Relaxed point defects in BiIn3S4 (Cc)

Each is one defect in a periodic cell, named by the atoms that it adds and removes. Nearby atoms may have rearranged, and its site needn't be the most stable one. Unless it was free, the lattice is the bulk crystal's, which may come from another functional.

One interstitial Au atom (AuBi6In18S24, charge +3), loosely relaxed in r2SCAN+rVV10:
49
Lattice="4.866 -3.5739 8.4573 -1.8342 7.1478 8.5003 -8.5344 -3.5739 8.5433" pbc="T T T"
Bi -1.049 -0.189 3.964
S -1.996 -1.65 6.016
In 3.022 -2.667 6.492
In -4.085 0.866 6.63
In -1.172 2.771 6.565
S 1.31 -0.762 6.951
Bi -1.873 0.622 8.496
S -4.251 -2.407 9.016
S 0.325 -2.989 9.137
Au -1.953 -2.528 9.291
In -4.953 2.96 9.436
In 1.71 -0.638 9.473
S -6.449 0.751 9.482
S 3.878 -1.622 10.323
In -4.938 -4.403 10.543
S -2.859 1.994 10.507
In -5.058 -0.873 10.85
In -1.988 4.493 10.829
In 1.658 2.702 10.912
S 0.244 0.591 11.142
S -6.574 -2.79 11.601
In -2.079 -3.313 12.074
Bi -2.786 -0.404 12.632
S 2.058 -1.605 13.2
S -4.284 -4.806 13.325
S -0.335 3.079 13.622
In 0.773 0.676 13.744
In -5.57 3.819 13.83
S -0.643 -4.398 13.921
In -5.961 -2.747 14.05
S -7.463 -0.65 13.983
S -3.808 1.932 14.34
S 2.937 1.601 14.573
S -3.763 -1.756 14.722
S -7.521 3.047 15.045
In -2.205 3.677 15.134
S -0.689 -0.628 15.354
In -2.623 -4.142 15.537
In -6.689 0.878 15.795
Bi -4.047 0.268 16.643
Bi -3.439 -6.584 16.974
S 1.156 1.572 17.395
S -5.406 -1.979 17.615
S -8.186 0.855 18.044
S -4.447 1.742 19.042
In -0.216 2.595 19.231
In -3.694 -2.745 19.467
S -1.381 0.444 19.861
Bi -4.531 -0.418 21.135

One interstitial Au atom (AuBi6In18S24, charge +1), loosely relaxed in r2SCAN+rVV10:
49
Lattice="4.866 -3.5739 8.4573 -1.8342 7.1478 8.5003 -8.5344 -3.5739 8.5433" pbc="T T T"
Bi -1.005 -0.528 4.24
S -1.986 -1.928 6.243
In -4.13 0.83 6.661
S 1.153 -0.732 6.976
In -1.088 2.801 7.056
Bi -2.003 0.431 8.592
S -3.722 -2.015 9.178
S -6.36 0.68 9.359
S 0.193 -2.859 9.534
In 1.617 -0.651 9.546
In -5.029 2.967 9.608
S 0.185 4.338 9.566
S 3.781 -1.719 10.324
S -2.926 1.881 10.571
In 1.604 2.708 10.829
In 1.634 -4.41 10.872
In -1.921 -2.755 10.975
In -5.068 -0.791 10.953
In -1.967 4.332 11.001
S 0.273 0.636 11.325
S -6.519 -2.828 11.41
Bi -2.824 -0.537 12.763
Au -8.617 0.826 13.017
S -4.624 -5.159 13.328
S -4.635 1.975 13.396
S 2.248 -1.544 13.457
S -0.672 -4.307 13.767
S -0.69 2.806 13.752
In -5.919 -3 13.907
In 0.834 0.608 13.85
In -5.965 4.17 13.908
S -7.379 -0.85 14.33
S -3.785 -1.971 14.747
S 2.957 1.749 14.651
In -2.814 -4.396 15.149
In -2.841 2.817 15.103
In 0.724 4.351 15.091
In -5.858 0.871 15.315
S -0.65 -0.652 15.468
S -7.348 2.891 15.617
Bi -3.722 -6.678 16.892
Bi -3.564 0.658 17.013
S -5.613 -2.004 17.531
S 1.181 1.539 17.587
In -6.922 2.988 18.216
In -3.733 -2.894 18.921
S -4.69 1.963 18.992
S -1.582 0.642 19.818
Bi -4.751 -0.173 21.098

One interstitial Au atom (AuBi6In18S24, charge +2, atomic moments summing to 0.6 μB), relaxed in r2SCAN+rVV10:
49
Lattice="4.866 -3.5739 8.4573 -1.8342 7.1478 8.5003 -8.5344 -3.5739 8.5433" pbc="T T T"
Bi -0.954 -0.388 4.173
S -2.454 1.938 5.073
S -1.939 -1.866 6.17
In 2.614 -2.729 6.582
In -4.07 0.779 6.685
In -0.812 2.95 6.819
S 1.181 -0.674 7.04
Bi -1.992 0.192 8.569
S -3.559 -1.908 9.209
S 0.218 4.215 9.527
In 1.728 -0.597 9.581
S -6.426 0.758 9.599
S 0.213 -2.721 9.742
In -4.997 2.923 9.73
S 3.871 -1.628 10.466
S -2.818 1.874 10.451
In 1.581 -4.373 11.019
In -5.006 -0.756 11.007
In -1.935 -2.847 11.08
In -1.786 4.227 11.186
S -6.4 -2.861 11.321
S 0.351 0.628 11.348
Bi -2.752 -0.606 12.819
S -4.555 -5.102 13.349
S -4.61 2.024 13.323
S -0.549 2.924 13.523
S -0.669 -4.307 13.818
In 0.857 0.561 13.827
In -5.9 -2.956 13.923
S -7.257 -0.701 13.913
In -5.975 4.221 13.969
S 2.924 1.682 14.719
In -2.798 2.914 14.739
S -3.75 -1.948 14.822
In -2.83 -4.384 15.17
In -5.817 0.861 15.204
S -0.543 -0.747 15.447
S -7.288 2.89 15.679
Au -1.382 1.961 16.656
Bi -3.703 -6.589 16.986
Bi -3.691 0.393 17.086
S 0.89 1.634 17.541
S -5.478 -1.977 17.641
In -6.905 2.864 18.221
S -4.696 1.922 18.996
In -3.724 -2.767 19.442
In -6.842 -0.841 19.463
S -1.575 0.666 19.919
Bi -4.591 -0.537 21.243
